Relaxed surfaces of ZnIn2SnSb4 (I-42m)

Miller indices refer to the conventional cell with roughly a = 6.5 Å, c = 13.0 Å. A slab's termination, or an adsorbate's site, needn't be the most stable one. Unless it was free, the lattice is the bulk crystal's, which may come from another functional.

A (103) slab (6 In, 12 Sb, 3 Sn and 3 Zn atoms), relaxed in r2SCAN+rVV10 with the first 10 atoms held:
24
Lattice="6.3972 0 0 -3.1986 11.5465 0 0 0 24.6675" pbc="T T F"
Sb 1.518 7.548 10.381
Sn 3.199 9.802 10.728
Sb 4.717 0.509 11.075
In 0 2.7 11.618
Sb 4.879 5.024 12.07
Zn 0 7.144 12.507
Sb -1.518 9.263 12.944
In 3.199 0.041 13.397
Sb 1.518 2.232 13.939
Sn 3.199 4.486 14.286
Sb 4.66 5.708 7.351
Sn 5.503 3.078 8.034
Sb -1.944 10.335 8.236
In -0.504 7.936 8.507
Sb 1.664 3.027 9.324
Zn 2.714 0.599 9.385
In 3.204 5.362 9.771
Sb 1.72 6.856 14.544
In 3.266 9.208 15.271
Zn -0.325 2.677 15.686
Sb 1.174 11.032 15.93
In -0.426 6.696 16.306
Sb 4.476 4.298 16.827
Sb -0.909 9.335 17.171
